Relaxed structures: V(110) on Al-ended LiAlO2(101) (γ-LiAlO2 structure)

The metal film is strained to fit the substrate, and the learned potential PET-MAD placed it. DFT then relaxed the substrate's upper half and the film's two nearest planes, with the rest of the film rigid.

The interface (24 Al, 24 Li, 48 O and 52 V atoms), relaxed in r2SCAN+rVV10:
148
Lattice="0 -5.1427 0 16.1614 0 0 0 0 30.6971" pbc="T T F"
Li 1.503 -2.562 5.5
Li 9.584 -2.562 5.5
O 0.414 -3.87 6.081
O 8.495 -3.87 6.081
Li 0.271 -0.589 6.254
Li 8.352 -0.589 6.254
O 2.056 -1.148 6.477
O 10.137 -1.148 6.477
Li 2.047 -4.483 6.793
Li 10.128 -4.483 6.793
Li 5.678 -0.898 7.146
Li 13.758 -0.898 7.146
O 5.776 -4.098 7.212
O 13.856 -4.098 7.212
Al 7.399 -3.447 7.369
Al 15.48 -3.447 7.369
O 7.33 -1.665 7.586
O 15.41 -1.665 7.586
O 3.009 -3.438 7.983
O 11.09 -3.438 7.983
Al 2.741 -1.69 7.976
Al 10.822 -1.69 7.976
Al 4.511 -4.228 8.41
Al 12.592 -4.228 8.41
O 4.24 -0.852 8.418
O 12.321 -0.852 8.418
O 8.052 -4.273 8.824
O 16.133 -4.273 8.824
Al 8.032 -0.891 9.026
Al 16.112 -0.891 9.026
O 1.565 -1.52 9.306
O 9.645 -1.52 9.306
Li 1.597 -3.51 9.478
Li 9.677 -3.51 9.478
O 5.033 -3.651 9.987
O 13.114 -3.651 9.987
Li 5.18 -1.602 9.969
Li 13.261 -1.602 9.969
Li 6.842 -4.16 10.406
Li 14.923 -4.16 10.406
O 6.989 -1.081 10.438
O 15.07 -1.081 10.438
Li 2.348 -0.959 10.96
Li 10.429 -0.959 10.96
O 2.381 -4.075 11.124
O 10.461 -4.075 11.124
Al 4.003 -3.472 11.402
Al 12.084 -3.472 11.402
O 4.009 -1.712 11.571
O 12.063 -1.719 11.66
O 7.747 -3.424 11.967
O 15.842 -3.443 11.992
Al 7.565 -1.67 11.985
Al 15.626 -1.691 11.986
Al 1.17 -4.272 12.41
Al 9.243 -4.228 12.384
O 0.955 -0.884 12.443
O 9.045 -0.839 12.428
O 4.715 -4.283 12.781
O 12.796 -4.28 12.782
Al 4.739 -0.895 12.928
Al 12.784 -0.878 13.021
O 6.357 -1.479 13.263
O 14.409 -1.501 13.267
Li 6.342 -3.513 13.487
Li 14.401 -3.515 13.488
O 9.823 -3.589 13.914
Li 1.931 -1.679 13.914
Li 10.03 -1.556 13.893
O 1.732 -3.76 14.008
O 3.727 -1.139 14.334
Li 3.539 -4.283 14.434
Li 11.62 -4.107 14.437
O 11.793 -0.946 14.501
Li 15.325 -0.923 14.795
Li 7.155 -0.897 14.904
O 15.254 -4.194 15.142
O 7.215 -4.061 15.198
Al 8.819 -3.369 15.342
Al 0.696 -3.537 15.417
O 0.683 -1.777 15.493
O 8.829 -1.604 15.473
O 12.718 -3.245 15.733
O 4.545 -3.484 15.816
Al 4.303 -1.767 15.848
Al 12.285 -1.604 16.04
O 5.746 -0.909 16.449
Al 5.983 -4.234 16.488
Al 14.059 -4.081 16.451
O 9.638 -4.161 16.693
O 13.571 -0.657 16.844
O 1.227 -4.364 16.922
O 3.028 -1.272 16.943
Al 9.325 -0.781 16.926
Al 1.246 -1.032 16.969
O 11.009 -1.588 17.314
V 5.86 -1.151 18.457
V 9.59 -3.408 18.591
V 2.104 -4.017 18.747
V 14.592 -2.266 18.721
V 13.446 -5.096 18.803
V 15.881 -4.51 18.815
V 3.39 -1.481 18.773
V 4.681 -3.759 18.95
V 7.159 -3.537 18.938
V 12.085 -2.87 18.868
V 10.896 -0.521 19.017
V 8.148 -0.89 19.21
V 0.785 -1.851 19.321
V 6.447 -4.888 20.906
V 9.02 -4.511 20.91
V 11.532 -4.105 20.895
V 13.963 -3.662 20.881
V 5.258 -2.449 20.852
V 10.245 -1.773 20.893
V 12.742 -1.354 20.872
V 15.17 -0.859 20.922
V 4.051 -0.067 20.867
V 0.249 -3.334 20.992
V 2.804 -2.854 20.956
V 7.718 -2.211 21.019
V 1.62 -0.406 20.95
V 13.356 -5.061 22.983
V 15.842 -4.666 22.983
V 2.167 -4.27 22.983
V 4.653 -3.875 22.983
V 7.14 -3.479 22.983
V 9.626 -3.083 22.983
V 12.113 -2.688 22.983
V 14.599 -2.292 22.983
V 0.924 -1.897 22.983
V 3.41 -1.501 22.983
V 5.897 -1.105 22.983
V 8.383 -0.71 22.983
V 10.869 -0.314 22.983
V 6.518 -4.864 25.088
V 9.005 -4.468 25.088
V 11.491 -4.072 25.088
V 13.977 -3.677 25.088
V 0.302 -3.281 25.088
V 2.789 -2.886 25.088
V 5.275 -2.49 25.088
V 7.761 -2.094 25.088
V 10.248 -1.699 25.088
V 12.734 -1.303 25.088
V 15.22 -0.908 25.088
V 1.546 -0.512 25.088
V 4.032 -0.116 25.088

The substrate's slab alone (24 Al, 24 Li and 48 O atoms), relaxed in r2SCAN+rVV10:
96
Lattice="0 -5.1427 0 16.1614 0 0 0 0 30.6971" pbc="T T F"
Li 1.503 -2.562 5.5
Li 9.584 -2.562 5.5
O 0.414 -3.87 6.081
O 8.495 -3.87 6.081
Li 0.271 -0.589 6.254
Li 8.352 -0.589 6.254
O 2.056 -1.148 6.477
O 10.137 -1.148 6.477
Li 2.047 -4.483 6.793
Li 10.128 -4.483 6.793
Li 5.678 -0.898 7.146
Li 13.758 -0.898 7.146
O 5.776 -4.098 7.212
O 13.856 -4.098 7.212
Al 7.399 -3.447 7.369
Al 15.48 -3.447 7.369
O 7.33 -1.665 7.586
O 15.41 -1.665 7.586
O 3.009 -3.438 7.983
O 11.09 -3.438 7.983
Al 2.741 -1.69 7.976
Al 10.822 -1.69 7.976
Al 4.511 -4.228 8.41
Al 12.592 -4.228 8.41
O 4.24 -0.852 8.418
O 12.321 -0.852 8.418
O 8.052 -4.273 8.824
O 16.133 -4.273 8.824
Al 8.032 -0.891 9.026
Al 16.112 -0.891 9.026
O 1.565 -1.52 9.306
O 9.645 -1.52 9.306
Li 1.597 -3.51 9.478
Li 9.677 -3.51 9.478
O 5.033 -3.651 9.987
O 13.114 -3.651 9.987
Li 5.18 -1.602 9.969
Li 13.261 -1.602 9.969
Li 6.842 -4.16 10.406
Li 14.923 -4.16 10.406
O 6.989 -1.081 10.438
O 15.07 -1.081 10.438
Li 2.348 -0.959 10.96
Li 10.429 -0.959 10.96
O 2.381 -4.075 11.124
O 10.461 -4.075 11.124
Al 4.003 -3.472 11.402
Al 12.084 -3.472 11.402
O 3.991 -1.72 11.628
O 12.071 -1.72 11.628
O 7.774 -3.423 11.933
O 15.856 -3.423 11.931
Al 7.569 -1.668 11.979
Al 15.649 -1.669 11.978
Al 1.169 -4.248 12.402
Al 9.25 -4.247 12.403
O 0.971 -0.861 12.439
O 9.053 -0.86 12.439
O 4.702 -4.293 12.793
O 12.781 -4.294 12.793
Al 4.706 -0.908 13.012
Al 12.786 -0.909 13.013
O 6.343 -1.496 13.234
O 14.423 -1.499 13.232
Li 6.369 -3.509 13.309
Li 14.445 -3.508 13.31
Li 1.957 -1.657 13.902
Li 10.039 -1.655 13.904
O 1.733 -3.661 13.962
O 9.812 -3.661 13.963
Li 3.5 -4.169 14.425
Li 11.582 -4.17 14.429
O 3.712 -1.074 14.465
O 11.796 -1.074 14.469
Li 7.178 -1.133 14.93
Li 15.273 -1.099 14.911
O 7.158 -3.961 14.973
O 15.244 -3.985 14.953
Al 0.702 -3.452 15.394
Al 8.788 -3.451 15.401
O 0.768 -1.704 15.57
O 8.852 -1.702 15.577
O 4.493 -3.416 15.888
O 12.588 -3.418 15.884
Al 5.859 -4.376 15.994
Al 13.954 -4.379 15.994
Al 4.276 -1.692 16.065
Al 12.37 -1.695 16.065
O 5.832 -0.894 16.305
O 13.928 -0.898 16.304
Al 1.632 -0.751 16.727
Al 9.729 -0.751 16.728
O 1.08 -4.309 16.828
O 9.187 -4.307 16.827
O 3.106 -1.31 17.255
O 11.203 -1.32 17.26

The substrate's slab alone (24 Al, 24 Li and 48 O atoms), relaxed in r2SCAN+rVV10:
96
Lattice="0 -5.1427 0 16.1614 0 0 0 0 30.6971" pbc="T T F"
Li 1.503 -2.562 5.5
Li 9.584 -2.562 5.5
O 0.414 -3.87 6.081
O 8.495 -3.87 6.081
Li 0.271 -0.589 6.254
Li 8.352 -0.589 6.254
O 2.056 -1.148 6.477
O 10.137 -1.148 6.477
Li 2.047 -4.483 6.793
Li 10.128 -4.483 6.793
Li 5.678 -0.898 7.146
Li 13.758 -0.898 7.146
O 5.776 -4.098 7.212
O 13.856 -4.098 7.212
Al 7.399 -3.447 7.369
Al 15.48 -3.447 7.369
O 7.33 -1.665 7.586
O 15.41 -1.665 7.586
O 3.009 -3.438 7.983
O 11.09 -3.438 7.983
Al 2.741 -1.69 7.976
Al 10.822 -1.69 7.976
Al 4.511 -4.228 8.41
Al 12.592 -4.228 8.41
O 4.24 -0.852 8.418
O 12.321 -0.852 8.418
O 8.052 -4.273 8.824
O 16.133 -4.273 8.824
Al 8.032 -0.891 9.026
Al 16.112 -0.891 9.026
O 1.565 -1.52 9.306
O 9.645 -1.52 9.306
Li 1.597 -3.51 9.478
Li 9.677 -3.51 9.478
O 5.033 -3.651 9.987
O 13.114 -3.651 9.987
Li 5.18 -1.602 9.969
Li 13.261 -1.602 9.969
Li 6.842 -4.16 10.406
Li 14.923 -4.16 10.406
O 6.989 -1.081 10.438
O 15.07 -1.081 10.438
Li 2.348 -0.959 10.96
Li 10.429 -0.959 10.96
O 2.381 -4.075 11.124
O 10.461 -4.075 11.124
Al 4.003 -3.472 11.403
Al 12.084 -3.472 11.403
O 3.99 -1.72 11.621
O 12.07 -1.72 11.621
O 7.774 -3.423 11.936
O 15.855 -3.423 11.936
Al 7.569 -1.664 11.98
Al 15.649 -1.664 11.98
Al 1.17 -4.252 12.404
Al 9.25 -4.252 12.404
O 0.979 -0.864 12.426
O 9.059 -0.864 12.426
O 4.696 -4.294 12.797
O 12.777 -4.294 12.797
Al 4.698 -0.911 13.009
Al 12.779 -0.911 13.009
O 6.336 -1.492 13.225
O 14.417 -1.492 13.225
Li 6.371 -3.526 13.283
Li 14.452 -3.526 13.283
Li 1.936 -1.641 13.913
Li 10.017 -1.641 13.913
O 1.721 -3.681 13.975
O 9.802 -3.681 13.975
Li 3.493 -4.178 14.426
Li 11.574 -4.178 14.426
O 3.705 -1.086 14.46
O 11.786 -1.086 14.46
O 7.117 -3.696 15.026
O 15.198 -3.696 15.026
Li 7.044 -1.596 15.017
Li 15.124 -1.596 15.017
Al 0.731 -3.441 15.426
Al 8.812 -3.441 15.426
O 0.802 -1.691 15.581
O 8.882 -1.691 15.581
O 4.474 -3.432 15.897
O 12.554 -3.432 15.897
Al 5.866 -4.376 15.96
Al 13.947 -4.376 15.96
Al 4.266 -1.702 16.061
Al 12.347 -1.702 16.061
O 5.831 -0.893 16.265
O 13.912 -0.893 16.265
Al 1.644 -0.741 16.745
Al 9.725 -0.741 16.745
O 1.067 -4.312 16.853
O 9.148 -4.312 16.853
O 3.125 -1.293 17.269
O 11.206 -1.293 17.269

The strained film alone (52 V atoms), relaxed in r2SCAN+rVV10:
52
Lattice="0 -5.1427 0 16.1614 0 0 0 0 30.6971" pbc="T T F"
V 11.332 -5.089 19.631
V 13.818 -4.694 19.631
V 0.143 -4.298 19.631
V 2.629 -3.902 19.631
V 5.116 -3.507 19.631
V 7.602 -3.111 19.631
V 10.089 -2.716 19.631
V 12.575 -2.32 19.631
V 15.061 -1.924 19.631
V 1.386 -1.529 19.631
V 3.873 -1.133 19.631
V 6.359 -0.738 19.631
V 8.845 -0.342 19.631
V 4.494 -4.892 21.583
V 6.98 -4.497 21.583
V 9.466 -4.101 21.583
V 11.953 -3.706 21.583
V 14.439 -3.31 21.583
V 0.764 -2.914 21.583
V 3.25 -2.519 21.583
V 5.737 -2.123 21.583
V 8.223 -1.728 21.583
V 10.71 -1.332 21.583
V 13.196 -0.936 21.583
V 15.682 -0.541 21.583
V 2.007 -0.145 21.583
V 11.332 -5.091 23.649
V 13.819 -4.695 23.649
V 0.144 -4.299 23.649
V 2.63 -3.904 23.649
V 5.116 -3.508 23.649
V 7.603 -3.113 23.649
V 10.089 -2.717 23.649
V 12.576 -2.321 23.649
V 15.062 -1.926 23.649
V 1.387 -1.53 23.649
V 3.873 -1.135 23.649
V 6.36 -0.739 23.649
V 8.846 -0.343 23.649
V 4.495 -4.893 25.753
V 6.981 -4.497 25.753
V 9.468 -4.102 25.753
V 11.954 -3.706 25.753
V 14.44 -3.31 25.753
V 0.765 -2.915 25.753
V 3.252 -2.519 25.753
V 5.738 -2.124 25.753
V 8.225 -1.728 25.753
V 10.711 -1.332 25.753
V 13.197 -0.937 25.753
V 15.684 -0.541 25.753
V 2.009 -0.146 25.753
